Relaxed structures: P6/mmm FeSn(0001) on F-43m AlSb(111)B

3 cells of FeSn(0001) on 4 of AlSb(111)B, with [01-10] along [10-1]; the film is strained by −4.8% and −4.8% in the plane and +5.3% along its normal. The learned potential PET-MAD placed the film on the substrate, for up to three pairs of terminations. DFT then relaxed up to 6 Å on each side of the interface, with the rest of the substrate held and the rest of the film rigid, and the same atoms of each slab alone.

The interface (28 Al, 27 Fe, 28 Sb and 27 Sn atoms), relaxed in r2SCAN+rVV10:
110
Lattice="8.7189 0 0 4.3594 7.5508 0 0 0 51.2" pbc="T T F"
Sb 10.893 6.286 6.887
Al 10.906 4.044 8.582
Al 8.959 7.416 8.583
Al 12.836 7.406 8.573
Sb 2.177 1.254 9.107
Al 6.551 3.777 9.514
Sb 6.549 1.226 9.803
Sb 4.338 5.048 9.805
Sb 8.759 5.053 9.807
Al 2.179 1.258 12.072
Al 6.539 1.267 12.44
Al 4.367 5.029 12.442
Al 8.71 5.029 12.444
Sb 4.359 2.517 13.222
Sb 8.719 2.517 13.222
Sb 6.539 6.292 13.222
Sb 10.899 6.292 13.222
Al 4.359 2.517 15.892
Al 8.719 2.517 15.892
Al 6.539 6.292 15.892
Al 10.899 6.292 15.892
Sb 0 0 16.782
Sb 4.359 0 16.782
Sb 2.18 3.775 16.782
Sb 6.539 3.775 16.782
Al 0 0 19.451
Al 4.359 0 19.451
Al 2.18 3.775 19.451
Al 6.539 3.775 19.451
Sb 2.18 1.258 20.341
Sb 6.539 1.258 20.341
Sb 4.359 5.034 20.341
Sb 8.719 5.034 20.341
Al 2.18 1.258 23.011
Al 6.539 1.258 23.011
Al 4.359 5.034 23.011
Al 8.719 5.034 23.011
Sb 4.359 2.517 23.901
Sb 8.719 2.517 23.901
Sb 6.539 6.292 23.901
Sb 10.899 6.292 23.901
Al 4.264 2.445 26.544
Al 8.806 2.507 26.53
Al 10.892 6.224 26.618
Al 6.447 6.374 26.583
Sb 6.516 3.764 27.044
Sb 8.696 7.498 27.438
Sb 8.628 0.055 27.598
Sb 2.196 3.717 27.759
Al 7.168 3.01 29.435
Sb 5.458 0.941 30.172
Sb 5.195 5.434 30.324
Sb 8.249 5.434 30.31
Al 8.318 0.615 30.354
Al 9.679 2.976 30.485
Al 3.787 3.086 30.541
Sn 2.393 0.507 32.49
Sn 6.762 3.008 32.518
Sn 11.118 5.523 32.505
Fe 4.562 6.808 32.504
Fe 8.936 6.8 32.466
Fe 6.774 0.492 32.557
Fe 8.944 1.739 32.6
Fe 4.572 1.764 32.642
Fe 2.394 3.012 32.56
Fe 8.947 4.263 32.627
Fe 6.758 5.531 32.611
Fe 4.568 4.26 32.667
Sn 5.305 0.484 34.856
Sn 8.203 0.487 34.861
Sn 3.849 3.008 34.896
Sn 9.656 3.013 34.879
Sn 8.213 5.542 34.876
Sn 5.306 5.552 34.879
Sn 2.395 0.498 37.176
Fe 6.754 0.498 37.176
Fe 4.575 1.756 37.176
Fe 8.934 1.756 37.176
Fe 2.395 3.015 37.176
Sn 6.754 3.015 37.176
Fe 4.575 4.273 37.176
Fe 8.934 4.273 37.176
Fe 6.754 5.532 37.176
Sn 11.114 5.532 37.176
Fe 4.575 6.79 37.176
Fe 8.934 6.79 37.176
Sn 5.301 0.498 39.535
Sn 8.207 0.498 39.535
Sn 3.848 3.015 39.535
Sn 9.661 3.015 39.535
Sn 5.301 5.532 39.535
Sn 8.207 5.532 39.535
Sn 2.395 0.498 41.895
Fe 6.754 0.498 41.895
Fe 4.575 1.756 41.895
Fe 8.934 1.756 41.895
Fe 2.395 3.015 41.895
Sn 6.754 3.015 41.895
Fe 4.575 4.273 41.895
Fe 8.934 4.273 41.895
Fe 6.754 5.532 41.895
Sn 11.114 5.532 41.895
Fe 4.575 6.79 41.895
Fe 8.934 6.79 41.895
Sn 5.301 0.498 44.254
Sn 8.207 0.498 44.254
Sn 3.848 3.015 44.254
Sn 9.661 3.015 44.254
Sn 5.301 5.532 44.254
Sn 8.207 5.532 44.254

The strained slab of P6/mmm FeSn(0001) alone (27 Fe and 27 Sn atoms), relaxed in r2SCAN+rVV10:
54
Lattice="8.7189 0 0 4.3594 7.5508 0 0 0 25.6" pbc="T T F"
Sn 2.389 0.48 6.321
Sn 6.749 2.997 6.321
Sn 11.108 5.514 6.321
Fe 6.744 0.48 7.008
Fe 8.931 1.743 7.008
Fe 2.384 2.997 7.008
Fe 4.572 4.26 7.008
Fe 6.744 5.514 7.008
Fe 8.931 6.777 7.008
Fe 4.573 1.732 7.063
Fe 8.932 4.249 7.063
Fe 4.573 6.766 7.063
Sn 5.299 0.474 9.301
Sn 8.2 0.483 9.297
Sn 3.841 3 9.297
Sn 9.659 2.991 9.301
Sn 5.299 5.508 9.301
Sn 8.2 5.517 9.297
Sn 2.39 0.479 11.62
Fe 6.75 0.479 11.62
Fe 4.57 1.737 11.62
Fe 8.929 1.737 11.62
Fe 2.39 2.996 11.62
Sn 6.75 2.996 11.62
Fe 4.57 4.254 11.62
Fe 8.929 4.254 11.62
Fe 6.75 5.513 11.62
Sn 11.109 5.513 11.62
Fe 4.57 6.771 11.62
Fe 8.929 6.771 11.62
Sn 5.296 0.479 13.98
Sn 8.203 0.479 13.98
Sn 3.843 2.996 13.98
Sn 9.656 2.996 13.98
Sn 5.296 5.513 13.98
Sn 8.203 5.513 13.98
Sn 2.39 0.479 16.339
Fe 6.75 0.479 16.339
Fe 4.57 1.737 16.339
Fe 8.929 1.737 16.339
Fe 2.39 2.996 16.339
Sn 6.75 2.996 16.339
Fe 4.57 4.254 16.339
Fe 8.929 4.254 16.339
Fe 6.75 5.513 16.339
Sn 11.109 5.513 16.339
Fe 4.57 6.771 16.339
Fe 8.929 6.771 16.339
Sn 5.296 0.479 18.698
Sn 8.203 0.479 18.698
Sn 3.843 2.996 18.698
Sn 9.656 2.996 18.698
Sn 5.296 5.513 18.698
Sn 8.203 5.513 18.698

The interface (28 Al, 27 Fe, 28 Sb and 27 Sn atoms), relaxed in r2SCAN+rVV10:
110
Lattice="8.7189 0 0 4.3594 7.5508 0 0 0 50.4" pbc="T T F"
Sb 4.366 0.295 7.183
Al 8.725 2.696 7.225
Sb 2.45 3.615 7.181
Sb 6.287 3.62 7.183
Al 6.704 6.192 7.222
Al 10.739 6.187 7.229
Sb 4.363 7.543 7.316
Al 4.37 0.004 9.869
Al 2.187 3.78 9.867
Al 6.548 3.781 9.867
Al 0.009 0.005 10.024
Sb 2.207 1.273 10.832
Sb 6.532 1.274 10.832
Sb 4.367 5.019 10.831
Sb 8.728 5.04 10.809
Al 2.18 1.258 13.486
Al 6.539 1.258 13.486
Al 4.359 5.034 13.486
Al 8.719 5.034 13.486
Sb 4.359 2.517 14.376
Sb 8.719 2.517 14.376
Sb 6.539 6.292 14.376
Sb 10.899 6.292 14.376
Al 4.359 2.517 17.046
Al 8.719 2.517 17.046
Al 6.539 6.292 17.046
Al 10.899 6.292 17.046
Sb 0 0 17.936
Sb 4.359 0 17.936
Sb 2.18 3.775 17.936
Sb 6.539 3.775 17.936
Al 0 0 20.605
Al 4.359 0 20.605
Al 2.18 3.775 20.605
Al 6.539 3.775 20.605
Sb 2.18 1.258 21.495
Sb 6.539 1.258 21.495
Sb 4.359 5.034 21.495
Sb 8.719 5.034 21.495
Al 2.18 1.258 24.165
Al 6.539 1.258 24.165
Al 4.359 5.034 24.165
Al 8.719 5.034 24.165
Sb 4.353 2.521 24.997
Sb 6.518 6.3 25.028
Sb 8.741 2.491 25.068
Sb 10.875 6.289 25.149
Sb 5.854 3.164 27.503
Al 6.089 5.869 27.624
Al 8.805 2.314 27.738
Al 10.594 6.149 27.852
Sb 10.802 3.719 29.005
Sb 8.146 6.865 28.961
Sb 12.84 7.2 28.955
Al 4.203 1.981 29.384
Al 7.073 2.04 29.652
Sn 5.663 4.331 30.928
Fe 3.465 5.593 31.417
Fe 7.805 5.628 31.43
Fe 5.606 6.852 31.387
Fe 3.447 0.583 31.468
Fe 7.789 0.594 31.509
Sn 1.25 1.832 31.479
Fe 3.445 3.11 31.482
Fe 9.965 4.345 31.482
Sn 10.002 6.865 31.532
Fe 5.598 1.849 31.566
Fe 7.797 3.126 31.659
Sn 2.74 4.364 33.745
Sn 4.179 6.852 33.737
Sn 7.046 6.869 33.728
Sn 4.142 1.843 33.782
Sn 7.058 1.838 33.814
Sn 8.53 4.396 33.778
Fe 3.438 0.584 36.064
Fe 7.797 0.584 36.064
Sn 1.258 1.843 36.064
Fe 5.618 1.843 36.064
Fe 3.438 3.101 36.064
Fe 7.797 3.101 36.064
Sn 5.618 4.36 36.064
Fe 9.977 4.36 36.064
Fe 3.438 5.618 36.064
Fe 7.797 5.618 36.064
Fe 5.618 6.877 36.064
Sn 9.977 6.877 36.064
Sn 4.165 1.843 38.423
Sn 7.071 1.843 38.423
Sn 2.711 4.36 38.423
Sn 8.524 4.36 38.423
Sn 4.165 6.877 38.423
Sn 7.071 6.877 38.423
Fe 3.438 0.584 40.783
Fe 7.797 0.584 40.783
Sn 1.258 1.843 40.783
Fe 5.618 1.843 40.783
Fe 3.438 3.101 40.783
Fe 7.797 3.101 40.783
Sn 5.618 4.36 40.783
Fe 9.977 4.36 40.783
Fe 3.438 5.618 40.783
Fe 7.797 5.618 40.783
Fe 5.618 6.877 40.783
Sn 9.977 6.877 40.783
Sn 4.165 1.843 43.142
Sn 7.071 1.843 43.142
Sn 2.711 4.36 43.142
Sn 8.524 4.36 43.142
Sn 4.165 6.877 43.142
Sn 7.071 6.877 43.142

The interface (28 Al, 27 Fe, 28 Sb and 27 Sn atoms), relaxed in r2SCAN+rVV10:
110
Lattice="8.7189 0 0 4.3594 7.5508 0 0 0 51.2" pbc="T T F"
Sb 4.366 0.295 6.562
Al 8.725 2.696 6.604
Sb 2.45 3.615 6.56
Sb 6.287 3.62 6.562
Al 6.704 6.192 6.601
Al 10.739 6.187 6.608
Sb 4.363 7.543 6.695
Al 4.37 0.004 9.248
Al 2.187 3.78 9.246
Al 6.548 3.781 9.247
Al 0.009 0.005 9.403
Sb 2.207 1.273 10.212
Sb 6.532 1.274 10.211
Sb 4.367 5.019 10.211
Sb 8.728 5.04 10.188
Al 2.18 1.258 12.866
Al 6.539 1.258 12.866
Al 4.359 5.034 12.866
Al 8.719 5.034 12.866
Sb 4.359 2.517 13.755
Sb 8.719 2.517 13.755
Sb 6.539 6.292 13.755
Sb 10.899 6.292 13.755
Al 4.359 2.517 16.425
Al 8.719 2.517 16.425
Al 6.539 6.292 16.425
Al 10.899 6.292 16.425
Sb 0 0 17.315
Sb 4.359 0 17.315
Sb 2.18 3.775 17.315
Sb 6.539 3.775 17.315
Al 0 0 19.984
Al 4.359 0 19.984
Al 2.18 3.775 19.984
Al 6.539 3.775 19.984
Sb 2.18 1.258 20.874
Sb 6.539 1.258 20.874
Sb 4.359 5.034 20.874
Sb 8.719 5.034 20.874
Al 2.18 1.258 23.544
Al 6.539 1.258 23.544
Al 4.359 5.034 23.544
Al 8.719 5.034 23.544
Sb 4.357 2.521 24.406
Sb 6.553 6.297 24.448
Sb 8.721 2.506 24.454
Sb 10.9 6.295 24.466
Al 4.369 2.515 27.063
Al 8.792 2.586 27.138
Al 6.522 6.301 27.129
Al 10.939 6.265 27.158
Sb 4.394 0.021 28.02
Sb 6.541 3.77 27.974
Sb 0.021 0.023 28.068
Sb 2.25 3.779 28.12
Sn 4.921 1.101 30.644
Sn 4.874 6.34 30.638
Al 6.469 3.743 30.661
Sn 9.407 3.773 30.673
Sn 7.915 1.207 32.469
Sn 3.49 3.744 32.456
Sn 7.913 6.282 32.462
Fe 5.712 2.49 32.772
Fe 5.713 5.001 32.778
Fe 3.519 1.233 32.873
Fe 10.063 2.489 32.901
Fe 7.881 3.744 32.885
Fe 10.066 5.007 32.912
Fe 12.241 6.255 32.881
Fe 5.723 7.52 32.876
Fe 10.083 7.517 32.88
Sn 2.082 1.227 35.122
Sn 4.996 1.242 35.112
Sn 6.424 3.748 35.114
Sn 9.332 3.741 35.138
Sn 4.994 6.25 35.112
Sn 10.798 6.268 35.128
Fe 3.532 1.228 37.412
Sn 7.892 1.228 37.412
Fe 5.712 2.486 37.412
Fe 10.071 2.486 37.412
Sn 3.532 3.745 37.412
Fe 7.892 3.745 37.412
Fe 5.712 5.003 37.412
Fe 10.071 5.003 37.412
Sn 7.892 6.262 37.412
Fe 12.251 6.262 37.412
Fe 5.712 7.52 37.412
Fe 10.071 7.52 37.412
Sn 2.079 1.228 39.772
Sn 4.985 1.228 39.772
Sn 6.439 3.745 39.772
Sn 9.345 3.745 39.772
Sn 4.985 6.262 39.772
Sn 10.798 6.262 39.772
Fe 3.532 1.228 42.131
Sn 7.892 1.228 42.131
Fe 5.712 2.486 42.131
Fe 10.071 2.486 42.131
Sn 3.532 3.745 42.131
Fe 7.892 3.745 42.131
Fe 5.712 5.003 42.131
Fe 10.071 5.003 42.131
Sn 7.892 6.262 42.131
Fe 12.251 6.262 42.131
Fe 5.712 7.52 42.131
Fe 10.071 7.52 42.131
Sn 2.079 1.228 44.49
Sn 6.439 3.745 44.49
Sn 10.798 6.262 44.49

The strained slab of P6/mmm FeSn(0001) alone (27 Fe and 27 Sn atoms), relaxed in r2SCAN+rVV10:
54
Lattice="8.7189 0 0 4.3594 7.5508 0 0 0 28" pbc="T T F"
Sn 4.991 1.24 7.167
Sn 9.351 3.757 7.167
Sn 4.991 6.274 7.167
Sn 7.909 1.225 8.888
Sn 3.549 3.742 8.888
Sn 7.909 6.259 8.888
Fe 3.553 1.227 9.463
Fe 5.725 2.481 9.462
Fe 10.082 2.495 9.461
Fe 7.913 3.744 9.463
Fe 5.722 5.012 9.461
Fe 10.084 4.997 9.462
Fe 12.272 6.261 9.463
Fe 5.725 7.514 9.462
Fe 10.082 7.529 9.461
Sn 2.088 1.237 11.688
Sn 4.999 1.231 11.704
Sn 9.358 3.748 11.704
Sn 6.448 3.754 11.688
Sn 4.999 6.264 11.704
Sn 10.807 6.271 11.688
Fe 3.547 1.229 14
Sn 7.906 1.229 14
Fe 5.726 2.487 14
Fe 10.086 2.487 14
Sn 3.547 3.746 14
Fe 7.906 3.746 14
Fe 5.726 5.004 14
Fe 10.086 5.004 14
Sn 7.906 6.263 14
Fe 12.266 6.263 14
Fe 5.726 7.521 14
Fe 10.086 7.521 14
Sn 2.094 1.229 16.359
Sn 5 1.229 16.359
Sn 6.453 3.746 16.359
Sn 9.359 3.746 16.359
Sn 5 6.263 16.359
Sn 10.812 6.263 16.359
Fe 3.547 1.229 18.719
Sn 7.906 1.229 18.719
Fe 5.726 2.487 18.719
Fe 10.086 2.487 18.719
Sn 3.547 3.746 18.719
Fe 7.906 3.746 18.719
Fe 5.726 5.004 18.719
Fe 10.086 5.004 18.719
Sn 7.906 6.263 18.719
Fe 12.266 6.263 18.719
Fe 5.726 7.521 18.719
Fe 10.086 7.521 18.719
Sn 2.094 1.229 21.078
Sn 6.453 3.746 21.078
Sn 10.812 6.263 21.078
